Relaxed surfaces of Cu2ZnGeTeS3 (P1)

Miller indices refer to the conventional cell with roughly a = 5.5 Å, b = 5.5 Å, c = 6.7 Å, alpha = 65.7°, beta = 65.7°, gamma = 90.0°. A slab's termination, or an adsorbate's site, needn't be the most stable one. Unless it was free, the lattice is the bulk crystal's, which may come from another functional.

A (100) slab (6 Cu, 3 Ge, 9 S, 3 Te and 3 Zn atoms), relaxed in r2SCAN with the first 10 atoms held:
24
Lattice="5.4904 0 0 -2.7236 6.0733 0 0 0 28.4309" pbc="T T F"
Te -1.447 5.465 11.473
Cu -0.227 1.384 12.044
S 1.283 3.051 12.668
Cu 0.031 4.801 13.445
S 3.964 0.648 13.793
Ge 2.68 2.425 14.376
S -1.528 4.215 15.033
Zn 2.477 5.935 15.624
Te 1.218 1.82 16.387
Cu -0.285 3.812 16.958
S 1.604 0.739 7.629
Cu 2.803 5.423 8.045
Cu 0.253 2.12 8.775
S 1.195 4.235 8.821
Ge 2.714 0.035 9.456
S 4.011 1.815 10.123
Zn 2.492 3.528 10.718
S 1.228 5.47 17.573
Cu 2.694 1.138 18.38
S 3.857 3.106 18.654
Ge 2.601 4.913 19.366
S 1.159 0.555 19.941
Zn 0.084 2.564 20.06
Te 1.319 4.289 21.45

A (100) slab (12 Cu, 6 Ge, 18 S, 6 Te and 6 Zn atoms), relaxed in r2SCAN with the first 22 atoms held:
48
Lattice="6.656 0 0 -2.1628 10.0195 0 0 0 29.0026" pbc="T T F"
Te 1.169 4.094 11.473
Te 3.416 9.104 11.473
Cu 3.602 4.65 12.044
Cu -0.807 9.66 12.044
S 4.506 2.59 12.668
S 0.096 7.6 12.668
Cu -0.041 3.017 13.445
Cu 2.205 8.027 13.445
S 1.216 1.128 13.793
S 3.462 6.137 13.793
Ge 3.363 1.572 14.376
Ge -1.047 6.581 14.376
S 0.062 4.679 15.033
S 2.309 9.689 15.033
Zn -0.007 0.321 15.624
Zn 2.239 5.331 15.624
Te 3.409 3.153 16.387
Te -1.001 8.163 16.387
Cu 5.842 3.71 16.958
Cu 1.432 8.719 16.958
S 0.089 1.65 17.582
S 2.336 6.66 17.582
S 4.579 8.28 7.695
S 2.324 3.255 7.75
Cu 1.68 5.255 8.102
S 5.64 2.119 8.786
S 1.28 7.223 8.845
Cu -0.297 8.881 8.846
Cu 4.204 3.838 8.899
Ge 1.101 2.473 9.449
Ge 3.509 7.561 9.395
S 2.26 0.603 10.165
S 4.519 5.625 10.189
Zn 4.479 1.266 10.588
Zn 0.054 6.279 10.623
Cu 2.203 2.082 18.352
Cu 4.419 7.093 18.351
S 3.544 0.212 18.675
S -0.951 5.205 18.686
Ge 1.235 5.542 19.273
Ge 5.684 0.739 19.35
S 4.726 8.842 19.859
S 2.238 3.674 19.996
Zn 4.503 3.844 20.054
Zn 0.371 8.906 20.159
Cu 3.242 7.75 20.892
Te 5.585 2.057 21.511
Te 1.099 6.901 21.57

A (010) slab (6 Cu, 3 Ge, 9 S, 3 Te and 3 Zn atoms), relaxed in r2SCAN with the first 8 atoms held:
24
Lattice="5.4818 0 0 -2.6612 6.1203 0 0 0 28.1134" pbc="T T F"
S 1.426 4.191 12.014
Zn -0.141 2.492 12.53
Te 1.394 0.534 13.239
Ge 2.665 4.719 13.871
S 4.033 2.959 14.424
Cu 2.853 1.159 15.239
S 1.341 5.327 15.61
Cu 0.086 3.463 16.099
S 4.202 0.524 7.291
Te 1.515 2.945 8.063
Zn 0.272 5.133 8.341
Ge -0.045 1.143 8.965
S -1.456 5.469 9.738
Cu 2.759 3.596 10.207
S 4.095 1.778 10.728
Cu 0.218 6.016 11.224
S 1.366 1.688 16.868
Zn 2.656 6.099 17.348
Te -1.337 4.114 18.163
Ge 2.539 2.177 18.778
S 3.933 0.391 19.266
Cu 0.536 4.433 19.778
Cu -0.044 1.574 20.217
S 1.625 2.768 20.766

A (011) slab (12 Cu, 6 Ge, 18 S, 6 Te and 6 Zn atoms), relaxed in r2SCAN with the first 22 atoms held:
48
Lattice="6.656 0 0 -2.1766 10.0068 0 0 0 29.0212" pbc="T T F"
S 0.085 1.66 11.46
S 2.324 6.664 11.46
Cu 3.201 4.59 12.05
Cu -1.215 9.593 12.05
Te 3.394 0.043 12.704
Te -1.022 5.047 12.704
Cu 0.188 2.907 13.391
Cu 2.428 7.911 13.391
S 2.297 3.59 13.956
S 4.537 8.593 13.956
Ge 3.44 1.721 14.636
Ge -0.976 6.725 14.636
S 5.587 2.21 15.182
S 1.171 7.213 15.182
Zn 0.154 0.26 15.629
Zn 2.394 5.263 15.629
S 2.331 0.718 16.38
S 4.571 5.722 16.38
Cu 5.447 3.648 16.971
Cu 1.031 8.651 16.971
Te 1.224 4.105 17.625
Te 3.464 9.108 17.625
Te 3.646 6.393 7.43
Te 1.211 1.213 7.511
Cu 1.614 5.28 8.067
Cu 4.315 4.438 8.86
Cu 0.115 9.455 8.951
S 2.319 9.578 9.025
S -0.05 4.47 9.133
Ge 1.155 2.533 9.611
Ge 3.4 7.714 9.66
S 3.281 3.13 10.305
S -1.095 8.16 10.289
Zn 4.591 1.201 10.661
Zn 0.163 6.241 10.698
Cu 2.329 1.898 18.382
Cu 4.57 6.925 18.379
S 4.498 2.623 18.831
S 0.072 7.628 18.817
Ge 5.749 0.817 19.52
Ge 1.183 5.746 19.576
Zn 0.416 9.518 20.029
Zn 4.994 4.385 20.148
S 3.378 6.071 20.178
S 1.166 1.264 20.259
Cu 3.115 8.049 20.903
S 0.11 5.005 21.333
S 2.339 10.001 21.257

A (112) slab (8 Cu, 4 Ge, 12 S, 4 Te and 4 Zn atoms), relaxed in r2SCAN with the first 16 atoms held:
32
Lattice="6.6737 0 0 -0.0762 7.7992 0 0 0 24.6334" pbc="T T F"
S 3.324 1.806 10.278
S 0.019 3.774 10.334
S 3.231 5.753 10.363
Te 6.52 7.725 10.353
Zn 4.421 3.782 10.917
Ge 1.073 5.618 11.13
Cu 1.19 1.988 11.188
Cu 4.114 7.686 11.207
S 1.055 5.678 13.426
S 1.038 1.825 13.511
Te 4.327 3.798 13.502
S 4.423 7.646 13.482
Zn 2.152 7.653 14.065
Ge 5.554 1.691 14.278
Cu 5.594 5.86 14.336
Cu 1.922 3.759 14.355
Te 2.143 3.884 6.94
S 2.277 7.764 7.169
S 5.487 1.96 7.284
S 5.513 5.829 7.421
Zn 0.057 0.003 7.667
Ge 3.331 1.815 7.955
Cu 6.451 3.921 8.006
Cu 3.385 5.867 7.987
S 5.558 1.772 16.565
S 5.34 5.632 16.648
S 2.186 3.831 16.651
Te 2.149 7.602 16.749
Cu 3.365 2.003 16.799
Zn -0.034 3.812 16.755
Cu 6.356 7.545 16.833
Ge 3.321 5.494 17.932

A (112) slab (8 Cu, 4 Ge, 12 S, 4 Te and 4 Zn atoms), relaxed in r2SCAN with the first 16 atoms held:
32
Lattice="6.6737 0 0 -0.0762 7.7992 0 0 0 24.6334" pbc="T T F"
S 3.324 1.806 10.278
S 0.019 3.774 10.334
S 3.231 5.753 10.363
Te 6.52 7.725 10.353
Zn 4.421 3.782 10.917
Ge 1.073 5.618 11.13
Cu 1.19 1.988 11.188
Cu 4.114 7.686 11.207
S 1.055 5.678 13.426
S 1.038 1.825 13.511
Te 4.327 3.798 13.502
S 4.423 7.646 13.482
Zn 2.152 7.653 14.065
Ge 5.554 1.691 14.278
Cu 5.594 5.86 14.336
Cu 1.922 3.759 14.355
Te 2.126 3.855 6.942
S 2.268 7.729 7.183
S 5.474 1.923 7.289
S 5.504 5.786 7.346
Zn -0.042 7.747 7.678
Ge 3.319 1.786 7.957
Cu 6.426 3.891 7.999
Cu 3.384 5.84 7.974
S 5.555 1.774 16.568
S 5.34 5.634 16.649
S 2.183 3.836 16.652
Te 2.148 7.605 16.749
Cu 3.363 2.009 16.8
Zn -0.037 3.814 16.754
Cu 6.355 7.548 16.835
Ge 3.321 5.498 17.934
